Relaxed surfaces of W5S20Na4 (P1)

Miller indices refer to the conventional cell with roughly a = 8.4 Å, b = 5.5 Å, c = 16.3 Å, alpha = 84.9°, beta = 93.3°, gamma = 70.9°. A slab's termination, or an adsorbate's site, needn't be the most stable one. Unless it was free, the lattice is the bulk crystal's, which may come from another functional.

A (001) slab (4 Na, 20 S and 5 W atoms), relaxed in r2SCAN with the first 6 atoms held:
29
Lattice="5.4889 0 0 2.7433 7.9284 0 0 0 27.9665" pbc="T T F"
S 4.544 0.381 13.843
S 6.317 6.497 14.085
S 2.198 4.966 14.179
Na 2.38 1.776 15.184
S 5.169 1.153 15.674
S 2.424 4.406 16.172
S 0.954 1.537 7.417
S 3.699 3.124 7.418
S 6.443 4.707 7.417
S 3.697 6.293 7.417
S 6.442 7.879 7.416
W 2.784 1.537 8.978
W 5.528 3.122 8.981
W 2.783 4.709 8.982
W 5.527 6.292 8.979
W 2.784 7.879 8.98
S 0.955 1.536 10.545
S 3.698 3.121 10.545
S 6.442 4.708 10.544
S 3.698 6.294 10.547
S 6.441 7.878 10.536
Na 5.166 4.208 16.821
Na 2.421 6.975 17.562
S 5.163 6.794 18.191
S 5.166 2.119 18.739
Na 2.451 1.495 19.2
S 5.332 6.241 20.19
S 6.719 4.725 20.336
S 5.766 2.91 20.573
